Relaxed structures from a DFT study of the reaction SiCl2* → SiCl* + Cl* (decomposition of an adsorbed fragment; the group's Cl moves to a surface Si atom that is two bonds from its site) bridging the two atoms of one dimer (Si and Si) on otherwise clean Si(001)-2×1

They can include metastable forms and reference structures, such as a clean host or a free molecule. Learned potentials proposed many of the starting structures, and made any amorphous part.

A slab (Cl2H32Si113), relaxed in r2SCAN+rVV10 with the first 64 atoms held:
147
Lattice="15.3748 0 0 0 15.3748 0 0 0 25" pbc="T T F"
H 1.922 0.789 6
H 5.766 0.789 6
H 9.609 0.789 6
H 13.453 0.789 6
H 1.922 3.055 6
H 5.766 3.055 6
H 9.609 3.055 6
H 13.453 3.055 6
H 1.922 4.633 6
H 5.766 4.633 6
H 9.609 4.633 6
H 13.453 4.633 6
H 1.922 6.899 6
H 5.766 6.899 6
H 9.609 6.899 6
H 13.453 6.899 6
H 1.922 8.476 6
H 5.766 8.476 6
H 9.609 8.476 6
H 13.453 8.476 6
H 1.922 10.742 6
H 5.766 10.742 6
H 9.609 10.742 6
H 13.453 10.742 6
H 1.922 12.32 6
H 5.766 12.32 6
H 9.609 12.32 6
H 13.453 12.32 6
H 1.922 14.586 6
H 5.766 14.586 6
H 9.609 14.586 6
H 13.453 14.586 6
Si 1.922 1.922 6.968
Si 5.766 1.922 6.968
Si 9.609 1.922 6.968
Si 13.453 1.922 6.968
Si 1.922 5.766 6.968
Si 5.766 5.766 6.968
Si 9.609 5.766 6.968
Si 13.453 5.766 6.968
Si 1.922 9.609 6.968
Si 5.766 9.609 6.968
Si 9.609 9.609 6.968
Si 13.453 9.609 6.968
Si 1.922 13.453 6.968
Si 5.766 13.453 6.968
Si 9.609 13.453 6.968
Si 13.453 13.453 6.968
Si 0 1.922 8.327
Si 3.844 1.922 8.327
Si 7.687 1.922 8.327
Si 11.531 1.922 8.327
Si 0 5.766 8.327
Si 3.844 5.766 8.327
Si 7.687 5.766 8.327
Si 11.531 5.766 8.327
Si 0 9.609 8.327
Si 3.844 9.609 8.327
Si 7.687 9.609 8.327
Si 11.531 9.609 8.327
Si 0 13.453 8.327
Si 3.844 13.453 8.327
Si 7.687 13.453 8.327
Si 11.531 13.453 8.327
Si 3.905 0 9.679
Si 7.672 0 9.683
Si 11.597 0 9.68
Si 15.356 0 9.688
Si 3.862 3.843 9.684
Si 7.629 3.844 9.685
Si 11.547 3.842 9.684
Si 15.316 3.841 9.678
Si 3.91 7.687 9.685
Si 7.667 7.687 9.687
Si 11.583 7.687 9.687
Si 15.356 7.687 9.688
Si 3.862 11.532 9.684
Si 7.628 11.531 9.685
Si 11.547 11.533 9.683
Si 15.316 11.534 9.678
Si 1.953 0.001 10.94
Si 9.643 0 10.935
Si 1.892 3.843 10.939
Si 9.584 3.844 10.948
Si 1.953 7.687 10.941
Si 1.892 11.531 10.94
Si 9.584 11.53 10.948
Si 9.629 7.687 10.953
Si 5.79 0 11.134
Si 13.478 0 11.147
Si 5.738 3.845 11.14
Si 13.43 3.831 11.13
Si 13.472 7.687 11.141
Si 5.738 11.53 11.14
Si 13.43 11.543 11.13
Si 5.794 7.688 11.152
Si 1.92 1.923 12.268
Si 9.611 1.916 12.267
Si 1.922 5.764 12.267
Si 9.575 5.762 12.273
Si 1.924 9.61 12.267
Si 9.576 9.612 12.273
Si 1.921 13.453 12.266
Si 9.61 13.458 12.266
Si 5.758 1.919 12.541
Si 13.474 5.749 12.532
Si 13.473 9.625 12.531
Si 5.759 13.457 12.542
Si 13.448 1.922 12.558
Si 5.769 5.758 12.558
Si 5.769 9.617 12.558
Si 13.447 13.453 12.558
Si 3.736 1.816 13.802
Si 11.417 1.797 13.817
Si 0.106 2.03 13.805
Si 7.785 2.015 13.789
Si 0.112 5.649 13.806
Si 7.802 5.664 13.806
Si 11.434 5.754 13.756
Si 3.737 5.873 13.802
Si 3.738 9.504 13.803
Si 11.434 9.622 13.757
Si 0.112 9.721 13.805
Si 7.802 9.711 13.807
Si 0.106 13.346 13.803
Si 7.786 13.359 13.79
Si 3.736 13.561 13.802
Si 11.416 13.578 13.816
Si 0.997 0 14.532
Si 8.678 0 14.535
Si 2.85 3.845 14.537
Si 0.988 7.685 14.534
Si 2.854 11.532 14.54
Si 10.478 3.788 14.562
Si 10.477 11.587 14.562
Si 8.33 7.687 14.896
Si 10.786 7.688 14.904
Si 3.218 0.001 15.262
Si 10.899 0 15.288
Si 0.627 3.838 15.273
Si 8.259 3.824 15.25
Si 3.211 7.688 15.261
Si 0.63 11.535 15.264
Si 8.259 11.551 15.253
Si 9.563 7.687 16.864
Cl 9.636 6.009 18.037
Cl 9.633 9.363 18.039

A slab (Cl2H34Si113), relaxed in r2SCAN+rVV10 with the first 64 atoms held:
149
Lattice="15.3748 0 0 0 15.3748 0 0 0 25" pbc="T T F"
H 1.922 0.789 6
H 5.766 0.789 6
H 9.609 0.789 6
H 13.453 0.789 6
H 1.922 3.055 6
H 5.766 3.055 6
H 9.609 3.055 6
H 13.453 3.055 6
H 1.922 4.633 6
H 5.766 4.633 6
H 9.609 4.633 6
H 13.453 4.633 6
H 1.922 6.899 6
H 5.766 6.899 6
H 9.609 6.899 6
H 13.453 6.899 6
H 1.922 8.476 6
H 5.766 8.476 6
H 9.609 8.476 6
H 13.453 8.476 6
H 1.922 10.742 6
H 5.766 10.742 6
H 9.609 10.742 6
H 13.453 10.742 6
H 1.922 12.32 6
H 5.766 12.32 6
H 9.609 12.32 6
H 13.453 12.32 6
H 1.922 14.586 6
H 5.766 14.586 6
H 9.609 14.586 6
H 13.453 14.586 6
Si 1.922 1.922 6.968
Si 5.766 1.922 6.968
Si 9.609 1.922 6.968
Si 13.453 1.922 6.968
Si 1.922 5.766 6.968
Si 5.766 5.766 6.968
Si 9.609 5.766 6.968
Si 13.453 5.766 6.968
Si 1.922 9.609 6.968
Si 5.766 9.609 6.968
Si 9.609 9.609 6.968
Si 13.453 9.609 6.968
Si 1.922 13.453 6.968
Si 5.766 13.453 6.968
Si 9.609 13.453 6.968
Si 13.453 13.453 6.968
Si 0 1.922 8.327
Si 3.844 1.922 8.327
Si 7.687 1.922 8.327
Si 11.531 1.922 8.327
Si 0 5.766 8.327
Si 3.844 5.766 8.327
Si 7.687 5.766 8.327
Si 11.531 5.766 8.327
Si 0 9.609 8.327
Si 3.844 9.609 8.327
Si 7.687 9.609 8.327
Si 11.531 9.609 8.327
Si 0 13.453 8.327
Si 3.844 13.453 8.327
Si 7.687 13.453 8.327
Si 11.531 13.453 8.327
Si 7.672 -0.001 9.686
Si 11.588 0.001 9.688
Si 15.353 -0.001 9.687
Si 3.861 3.843 9.683
Si 7.631 3.844 9.68
Si 11.558 3.843 9.677
Si 15.318 3.841 9.676
Si 3.905 7.689 9.682
Si 7.669 7.688 9.688
Si 11.578 7.685 9.692
Si 15.355 7.688 9.687
Si 3.864 11.531 9.686
Si 7.629 11.531 9.684
Si 11.549 11.534 9.682
Si 15.316 11.533 9.679
Si 3.901 15.373 9.678
Si 1.95 -0.001 10.94
Si 1.893 3.843 10.941
Si 9.592 3.85 10.93
Si 1.951 7.689 10.941
Si 1.894 11.531 10.941
Si 9.586 11.534 10.944
Si 9.634 0.008 10.956
Si 9.624 7.681 10.968
Si 13.476 0 11.148
Si 5.741 3.843 11.133
Si 13.437 3.832 11.129
Si 5.789 7.693 11.142
Si 13.472 7.688 11.141
Si 5.742 11.529 11.145
Si 13.429 11.541 11.133
Si 5.787 15.367 11.13
Si 1.919 1.92 12.268
Si 9.635 1.941 12.26
Si 9.602 5.747 12.274
Si 1.921 5.765 12.267
Si 1.927 9.61 12.27
Si 9.58 9.619 12.271
Si 1.923 13.453 12.267
Si 9.608 13.455 12.279
Si 5.748 1.913 12.528
Si 5.754 5.762 12.539
Si 13.473 5.753 12.53
Si 13.469 9.623 12.538
Si 5.763 13.455 12.55
Si 13.449 1.92 12.555
Si 5.775 9.613 12.562
Si 13.449 13.451 12.559
Si 11.434 5.729 13.745
Si 3.734 1.811 13.802
Si 11.41 1.85 13.793
Si 0.104 2.029 13.803
Si 7.786 1.951 13.752
Si 0.109 5.652 13.804
Si 7.788 5.73 13.771
Si 3.735 5.875 13.801
Si 3.743 9.504 13.807
Si 11.429 9.614 13.769
Si 0.112 9.72 13.805
Si 7.813 9.708 13.807
Si 0.109 13.345 13.803
Si 7.786 13.342 13.814
Si 3.736 13.56 13.805
Si 11.421 13.567 13.823
Si 0.991 0.001 14.537
Si 2.853 3.844 14.532
Si 0.988 7.685 14.536
Si 2.854 11.53 14.542
Si 8.722 15.342 14.539
Si 10.475 11.578 14.578
Si 8.36 7.701 14.903
Si 10.813 7.666 14.905
Si 8.43 3.831 15.013
Si 10.84 3.81 14.967
Si 3.215 -0.001 15.265
Si 10.931 0.024 15.252
Si 0.632 3.84 15.264
Si 3.213 7.688 15.262
Si 0.63 11.533 15.266
Si 8.253 11.532 15.275
H 7.908 3.803 16.409
Cl 11.616 3.843 16.896
Si 9.588 7.596 16.868
H 9.595 6.313 17.612
Cl 9.647 9.176 18.173

A slab (Cl2H32Si113), relaxed in r2SCAN+rVV10 with the first 64 atoms held:
147
Lattice="15.3748 0 0 0 15.3748 0 0 0 25" pbc="T T F"
H 1.922 0.789 6
H 5.766 0.789 6
H 9.609 0.789 6
H 13.453 0.789 6
H 1.922 3.055 6
H 5.766 3.055 6
H 9.609 3.055 6
H 13.453 3.055 6
H 1.922 4.633 6
H 5.766 4.633 6
H 9.609 4.633 6
H 13.453 4.633 6
H 1.922 6.899 6
H 5.766 6.899 6
H 9.609 6.899 6
H 13.453 6.899 6
H 1.922 8.476 6
H 5.766 8.476 6
H 9.609 8.476 6
H 13.453 8.476 6
H 1.922 10.742 6
H 5.766 10.742 6
H 9.609 10.742 6
H 13.453 10.742 6
H 1.922 12.32 6
H 5.766 12.32 6
H 9.609 12.32 6
H 13.453 12.32 6
H 1.922 14.586 6
H 5.766 14.586 6
H 9.609 14.586 6
H 13.453 14.586 6
Si 1.922 1.922 6.968
Si 5.766 1.922 6.968
Si 9.609 1.922 6.968
Si 13.453 1.922 6.968
Si 1.922 5.766 6.968
Si 5.766 5.766 6.968
Si 9.609 5.766 6.968
Si 13.453 5.766 6.968
Si 1.922 9.609 6.968
Si 5.766 9.609 6.968
Si 9.609 9.609 6.968
Si 13.453 9.609 6.968
Si 1.922 13.453 6.968
Si 5.766 13.453 6.968
Si 9.609 13.453 6.968
Si 13.453 13.453 6.968
Si 0 1.922 8.327
Si 3.844 1.922 8.327
Si 7.687 1.922 8.327
Si 11.531 1.922 8.327
Si 0 5.766 8.327
Si 3.844 5.766 8.327
Si 7.687 5.766 8.327
Si 11.531 5.766 8.327
Si 0 9.609 8.327
Si 3.844 9.609 8.327
Si 7.687 9.609 8.327
Si 11.531 9.609 8.327
Si 0 13.453 8.327
Si 3.844 13.453 8.327
Si 7.687 13.453 8.327
Si 11.531 13.453 8.327
Si 3.901 0 9.677
Si 7.671 0 9.685
Si 11.59 0.002 9.686
Si 15.355 -0.001 9.685
Si 3.859 3.843 9.683
Si 7.63 3.843 9.681
Si 11.552 3.842 9.682
Si 15.317 3.841 9.676
Si 3.903 7.689 9.679
Si 7.671 7.689 9.688
Si 11.578 7.686 9.691
Si 15.356 7.689 9.684
Si 3.864 11.532 9.685
Si 7.635 11.528 9.69
Si 11.548 11.529 9.687
Si 15.317 11.533 9.678
Si 1.95 0.001 10.94
Si 9.634 0.002 10.95
Si 1.891 3.843 10.941
Si 9.585 3.837 10.94
Si 1.95 7.688 10.94
Si 1.894 11.534 10.94
Si 9.625 7.68 10.968
Si 9.589 11.514 10.963
Si 5.787 0 11.129
Si 13.479 0 11.144
Si 5.739 3.844 11.132
Si 13.436 3.832 11.128
Si 5.786 7.698 11.135
Si 13.476 7.689 11.135
Si 5.742 11.535 11.142
Si 13.432 11.542 11.132
Si 1.918 1.921 12.269
Si 9.638 1.928 12.276
Si 9.606 5.745 12.272
Si 1.92 5.766 12.266
Si 1.925 9.611 12.265
Si 9.592 9.592 12.312
Si 9.618 13.449 12.272
Si 1.92 13.455 12.267
Si 5.746 1.919 12.534
Si 5.745 5.768 12.528
Si 13.476 5.757 12.522
Si 13.478 9.622 12.532
Si 5.758 13.463 12.545
Si 13.452 1.918 12.553
Si 5.762 9.618 12.552
Si 13.451 13.454 12.556
Si 11.442 5.738 13.736
Si 3.731 1.813 13.803
Si 11.421 1.846 13.798
Si 0.103 2.029 13.805
Si 7.775 1.971 13.776
Si 0.108 5.655 13.803
Si 7.773 5.76 13.761
Si 3.733 5.878 13.8
Si 3.736 9.505 13.801
Si 11.465 9.592 13.797
Si 0.116 9.723 13.803
Si 7.782 9.698 13.819
Si 0.107 13.348 13.804
Si 7.788 13.381 13.789
Si 3.734 13.566 13.803
Si 11.424 13.57 13.815
Si 0.989 0.003 14.542
Si 2.852 3.846 14.534
Si 0.989 7.687 14.535
Si 2.852 11.535 14.536
Si 8.732 15.37 14.541
Si 10.521 11.564 14.58
Si 10.851 7.648 14.948
Si 8.34 7.703 14.918
Si 10.862 3.817 14.954
Si 8.462 3.868 14.962
Si 8.287 11.553 15.206
Si 3.215 0.002 15.267
Si 10.945 0.022 15.26
Si 0.631 3.843 15.263
Si 3.213 7.691 15.261
Si 0.63 11.536 15.265
Cl 11.643 3.852 16.876
Si 9.584 7.505 16.916
Cl 9.654 9.432 17.749

A slab (Cl2H32Si113), relaxed in r2SCAN+rVV10 with the first 64 atoms held:
147
Lattice="15.3748 0 0 0 15.3748 0 0 0 25" pbc="T T F"
H 1.922 0.789 6
H 5.766 0.789 6
H 9.609 0.789 6
H 13.453 0.789 6
H 1.922 3.055 6
H 5.766 3.055 6
H 9.609 3.055 6
H 13.453 3.055 6
H 1.922 4.633 6
H 5.766 4.633 6
H 9.609 4.633 6
H 13.453 4.633 6
H 1.922 6.899 6
H 5.766 6.899 6
H 9.609 6.899 6
H 13.453 6.899 6
H 1.922 8.476 6
H 5.766 8.476 6
H 9.609 8.476 6
H 13.453 8.476 6
H 1.922 10.742 6
H 5.766 10.742 6
H 9.609 10.742 6
H 13.453 10.742 6
H 1.922 12.32 6
H 5.766 12.32 6
H 9.609 12.32 6
H 13.453 12.32 6
H 1.922 14.586 6
H 5.766 14.586 6
H 9.609 14.586 6
H 13.453 14.586 6
Si 1.922 1.922 6.968
Si 5.766 1.922 6.968
Si 9.609 1.922 6.968
Si 13.453 1.922 6.968
Si 1.922 5.766 6.968
Si 5.766 5.766 6.968
Si 9.609 5.766 6.968
Si 13.453 5.766 6.968
Si 1.922 9.609 6.968
Si 5.766 9.609 6.968
Si 9.609 9.609 6.968
Si 13.453 9.609 6.968
Si 1.922 13.453 6.968
Si 5.766 13.453 6.968
Si 9.609 13.453 6.968
Si 13.453 13.453 6.968
Si 0 1.922 8.327
Si 3.844 1.922 8.327
Si 7.687 1.922 8.327
Si 11.531 1.922 8.327
Si 0 5.766 8.327
Si 3.844 5.766 8.327
Si 7.687 5.766 8.327
Si 11.531 5.766 8.327
Si 0 9.609 8.327
Si 3.844 9.609 8.327
Si 7.687 9.609 8.327
Si 11.531 9.609 8.327
Si 0 13.453 8.327
Si 3.844 13.453 8.327
Si 7.687 13.453 8.327
Si 11.531 13.453 8.327
Si 7.651 -0.001 9.679
Si 11.569 0.001 9.694
Si 3.873 3.841 9.685
Si 7.65 3.849 9.696
Si 11.559 3.848 9.685
Si 15.329 3.841 9.67
Si 3.887 7.687 9.671
Si 7.657 7.686 9.68
Si 11.57 7.684 9.692
Si 15.343 7.687 9.688
Si 3.874 11.534 9.689
Si 7.652 11.535 9.696
Si 11.57 11.531 9.677
Si 15.331 11.533 9.672
Si 3.892 15.373 9.675
Si 15.344 15.372 9.693
Si 1.902 3.839 10.937
Si 1.94 7.69 10.939
Si 1.902 11.532 10.941
Si 1.944 15.37 10.942
Si 9.602 15.37 10.949
Si 9.611 3.869 10.974
Si 9.608 7.705 10.957
Si 9.624 11.559 10.952
Si 5.754 3.827 11.144
Si 13.45 3.83 11.118
Si 5.768 7.695 11.115
Si 13.462 7.689 11.148
Si 5.755 11.544 11.146
Si 13.454 11.535 11.119
Si 5.769 15.36 11.128
Si 13.458 15.356 11.152
Si 1.921 1.92 12.266
Si 9.587 1.933 12.269
Si 1.919 5.764 12.256
Si 9.609 5.805 12.319
Si 1.923 9.609 12.269
Si 9.623 9.628 12.256
Si 1.924 13.451 12.274
Si 9.6 13.467 12.308
Si 5.756 1.896 12.545
Si 13.471 1.916 12.536
Si 13.49 5.741 12.526
Si 5.714 5.771 12.512
Si 5.751 9.607 12.527
Si 13.459 9.626 12.532
Si 13.443 13.43 12.562
Si 5.782 13.461 12.567
Si 7.796 9.668 13.73
Si 7.774 1.75 13.803
Si 3.735 1.8 13.804
Si 11.435 1.916 13.763
Si 0.111 2.024 13.802
Si 0.12 5.646 13.802
Si 11.483 5.699 13.794
Si 7.71 5.796 13.787
Si 3.718 5.875 13.799
Si 3.739 9.502 13.8
Si 0.103 9.722 13.799
Si 11.428 9.725 13.76
Si 0.103 13.33 13.804
Si 11.431 13.287 13.846
Si 7.813 13.501 13.816
Si 3.745 13.56 13.804
Si 2.858 3.833 14.531
Si 0.984 7.69 14.528
Si 2.862 11.532 14.541
Si 10.51 15.291 14.541
Si 0.981 15.361 14.536
Si 8.571 3.794 14.554
Si 10.932 7.718 14.821
Si 8.365 7.733 14.916
Si 10.815 3.813 15.005
Si 8.46 11.55 14.976
Si 0.636 3.835 15.266
Si 3.207 7.69 15.259
Si 0.636 11.524 15.267
Si 10.873 11.475 15.268
Si 8.292 15.331 15.271
Si 3.203 15.367 15.263
Si 9.71 7.742 16.815
Cl 7.517 11.482 16.84
Cl 9.747 5.776 17.541

A slab (Cl2H32Si113), relaxed in r2SCAN+rVV10 with the first 64 atoms held:
147
Lattice="15.3748 0 0 0 15.3748 0 0 0 25" pbc="T T F"
H 1.922 0.789 6
H 5.766 0.789 6
H 9.609 0.789 6
H 13.453 0.789 6
H 1.922 3.055 6
H 5.766 3.055 6
H 9.609 3.055 6
H 13.453 3.055 6
H 1.922 4.633 6
H 5.766 4.633 6
H 9.609 4.633 6
H 13.453 4.633 6
H 1.922 6.899 6
H 5.766 6.899 6
H 9.609 6.899 6
H 13.453 6.899 6
H 1.922 8.476 6
H 5.766 8.476 6
H 9.609 8.476 6
H 13.453 8.476 6
H 1.922 10.742 6
H 5.766 10.742 6
H 9.609 10.742 6
H 13.453 10.742 6
H 1.922 12.32 6
H 5.766 12.32 6
H 9.609 12.32 6
H 13.453 12.32 6
H 1.922 14.586 6
H 5.766 14.586 6
H 9.609 14.586 6
H 13.453 14.586 6
Si 1.922 1.922 6.968
Si 5.766 1.922 6.968
Si 9.609 1.922 6.968
Si 13.453 1.922 6.968
Si 1.922 5.766 6.968
Si 5.766 5.766 6.968
Si 9.609 5.766 6.968
Si 13.453 5.766 6.968
Si 1.922 9.609 6.968
Si 5.766 9.609 6.968
Si 9.609 9.609 6.968
Si 13.453 9.609 6.968
Si 1.922 13.453 6.968
Si 5.766 13.453 6.968
Si 9.609 13.453 6.968
Si 13.453 13.453 6.968
Si 0 1.922 8.327
Si 3.844 1.922 8.327
Si 7.687 1.922 8.327
Si 11.531 1.922 8.327
Si 0 5.766 8.327
Si 3.844 5.766 8.327
Si 7.687 5.766 8.327
Si 11.531 5.766 8.327
Si 0 9.609 8.327
Si 3.844 9.609 8.327
Si 7.687 9.609 8.327
Si 11.531 9.609 8.327
Si 0 13.453 8.327
Si 3.844 13.453 8.327
Si 7.687 13.453 8.327
Si 11.531 13.453 8.327
Si 7.671 0.001 9.685
Si 11.589 -0.001 9.686
Si 15.355 -0.002 9.686
Si 3.864 3.841 9.679
Si 7.642 3.848 9.693
Si 11.55 3.849 9.689
Si 15.32 3.84 9.675
Si 3.901 7.687 9.677
Si 7.669 7.685 9.684
Si 11.581 7.686 9.688
Si 15.358 7.688 9.681
Si 3.856 11.533 9.684
Si 7.627 11.532 9.685
Si 11.545 11.535 9.689
Si 15.313 11.534 9.678
Si 3.904 15.371 9.679
Si 1.897 3.839 10.936
Si 1.95 7.691 10.939
Si 1.887 11.532 10.942
Si 1.952 15.37 10.939
Si 9.633 15.37 10.949
Si 9.595 3.87 10.975
Si 9.626 7.706 10.958
Si 9.578 11.56 10.952
Si 5.741 3.829 11.132
Si 13.437 3.826 11.13
Si 5.785 7.69 11.13
Si 13.479 7.696 11.131
Si 5.733 11.535 11.134
Si 13.432 11.544 11.133
Si 5.79 15.355 11.135
Si 13.479 15.361 11.144
Si 1.926 1.919 12.263
Si 9.634 1.934 12.269
Si 1.926 5.763 12.255
Si 9.611 5.804 12.323
Si 1.919 9.61 12.271
Si 9.595 9.629 12.256
Si 1.919 13.452 12.273
Si 9.618 13.469 12.308
Si 5.747 1.902 12.534
Si 13.464 1.908 12.547
Si 5.728 5.755 12.522
Si 13.507 5.757 12.512
Si 5.759 9.613 12.53
Si 13.465 9.621 12.53
Si 5.775 13.444 12.561
Si 13.435 13.448 12.569
Si 11.419 9.675 13.734
Si 3.734 1.801 13.806
Si 11.445 1.753 13.806
Si 7.783 1.901 13.761
Si 0.116 2.021 13.797
Si 0.129 5.651 13.8
Si 7.733 5.711 13.792
Si 11.513 5.792 13.79
Si 3.725 5.87 13.798
Si 3.741 9.503 13.796
Si 0.102 9.723 13.807
Si 7.789 9.72 13.758
Si 0.098 13.341 13.807
Si 7.785 13.289 13.846
Si 11.402 13.496 13.82
Si 3.74 13.555 13.8
Si 2.854 3.834 14.532
Si 0.991 7.693 14.532
Si 2.854 11.528 14.536
Si 8.721 15.284 14.544
Si 0.995 15.364 14.538
Si 10.649 3.795 14.558
Si 8.296 7.72 14.825
Si 10.86 7.733 14.915
Si 8.402 3.813 14.976
Si 10.74 11.551 14.982
Si 0.632 3.834 15.262
Si 3.216 7.689 15.255
Si 0.632 11.532 15.266
Si 8.327 11.473 15.268
Si 10.937 15.33 15.277
Si 3.219 15.364 15.267
Si 9.519 7.738 16.817
Cl 11.672 11.486 16.85
Cl 9.47 5.77 17.538

A slab (Cl2H32Si113), relaxed in r2SCAN+rVV10 with the first 64 atoms held:
147
Lattice="15.3748 0 0 0 15.3748 0 0 0 25" pbc="T T F"
H 1.922 0.789 6
H 5.766 0.789 6
H 9.609 0.789 6
H 13.453 0.789 6
H 1.922 3.055 6
H 5.766 3.055 6
H 9.609 3.055 6
H 13.453 3.055 6
H 1.922 4.633 6
H 5.766 4.633 6
H 9.609 4.633 6
H 13.453 4.633 6
H 1.922 6.899 6
H 5.766 6.899 6
H 9.609 6.899 6
H 13.453 6.899 6
H 1.922 8.476 6
H 5.766 8.476 6
H 9.609 8.476 6
H 13.453 8.476 6
H 1.922 10.742 6
H 5.766 10.742 6
H 9.609 10.742 6
H 13.453 10.742 6
H 1.922 12.32 6
H 5.766 12.32 6
H 9.609 12.32 6
H 13.453 12.32 6
H 1.922 14.586 6
H 5.766 14.586 6
H 9.609 14.586 6
H 13.453 14.586 6
Si 1.922 1.922 6.968
Si 5.766 1.922 6.968
Si 9.609 1.922 6.968
Si 13.453 1.922 6.968
Si 1.922 5.766 6.968
Si 5.766 5.766 6.968
Si 9.609 5.766 6.968
Si 13.453 5.766 6.968
Si 1.922 9.609 6.968
Si 5.766 9.609 6.968
Si 9.609 9.609 6.968
Si 13.453 9.609 6.968
Si 1.922 13.453 6.968
Si 5.766 13.453 6.968
Si 9.609 13.453 6.968
Si 13.453 13.453 6.968
Si 0 1.922 8.327
Si 3.844 1.922 8.327
Si 7.687 1.922 8.327
Si 11.531 1.922 8.327
Si 0 5.766 8.327
Si 3.844 5.766 8.327
Si 7.687 5.766 8.327
Si 11.531 5.766 8.327
Si 0 9.609 8.327
Si 3.844 9.609 8.327
Si 7.687 9.609 8.327
Si 11.531 9.609 8.327
Si 0 13.453 8.327
Si 3.844 13.453 8.327
Si 7.687 13.453 8.327
Si 11.531 13.453 8.327
Si 15.358 0.003 9.683
Si 3.856 3.84 9.684
Si 7.64 3.851 9.701
Si 11.543 3.851 9.698
Si 15.299 3.85 9.692
Si 3.902 7.68 9.673
Si 7.672 7.679 9.681
Si 11.601 7.677 9.673
Si 15.365 7.679 9.679
Si 3.852 11.541 9.674
Si 7.62 11.538 9.668
Si 11.562 11.545 9.669
Si 15.322 11.537 9.671
Si 3.916 15.366 9.695
Si 7.669 15.369 9.696
Si 11.568 15.364 9.705
Si 1.953 0.002 10.941
Si 1.885 3.841 10.941
Si 1.954 7.685 10.939
Si 9.648 7.655 10.924
Si 1.892 11.534 10.94
Si 9.586 11.574 10.895
Si 9.594 3.872 10.993
Si 9.608 15.344 10.997
Si 13.48 0.016 11.136
Si 5.734 3.824 11.137
Si 5.783 7.665 11.122
Si 13.49 7.67 11.125
Si 5.727 11.553 11.114
Si 13.444 11.551 11.118
Si 13.409 3.868 11.169
Si 5.807 15.346 11.173
Si 9.656 9.63 12.114
Si 1.918 1.921 12.272
Si 9.6 1.921 12.28
Si 1.908 5.764 12.266
Si 1.929 9.609 12.265
Si 1.927 13.455 12.268
Si 9.596 5.802 12.362
Si 9.594 13.404 12.351
Si 5.739 5.74 12.544
Si 5.718 9.623 12.461
Si 13.51 9.606 12.477
Si 13.47 13.473 12.535
Si 5.761 1.905 12.559
Si 13.447 1.935 12.558
Si 13.423 5.796 12.606
Si 5.793 13.413 12.612
Si 7.811 9.592 13.511
Si 11.457 9.64 13.6
Si 3.731 1.81 13.81
Si 11.412 1.859 13.804
Si 0.103 2.03 13.809
Si 7.792 1.968 13.807
Si 7.747 5.618 13.818
Si 0.102 5.662 13.814
Si 3.721 5.868 13.799
Si 3.746 9.503 13.795
Si 0.115 9.717 13.796
Si 0.111 13.347 13.801
Si 3.736 13.556 13.81
Si 11.448 13.558 13.782
Si 11.401 5.919 13.957
Si 7.8 13.257 13.984
Si 0.99 0 14.543
Si 2.845 3.839 14.543
Si 1 7.69 14.537
Si 2.846 11.526 14.532
Si 10.489 3.868 14.587
Si 8.712 15.325 14.576
Si 8.225 7.704 14.771
Si 10.983 11.541 14.844
Si 10.618 7.957 14.997
Si 8.634 11.175 15.042
Si 10.93 0.009 15.215
Si 8.271 3.798 15.247
Si 0.622 3.843 15.27
Si 3.226 7.689 15.257
Si 0.624 11.528 15.261
Si 3.214 15.371 15.27
Si 9.004 9.08 16.486
Cl 11.818 11.43 16.751
Cl 8.948 8.909 18.536
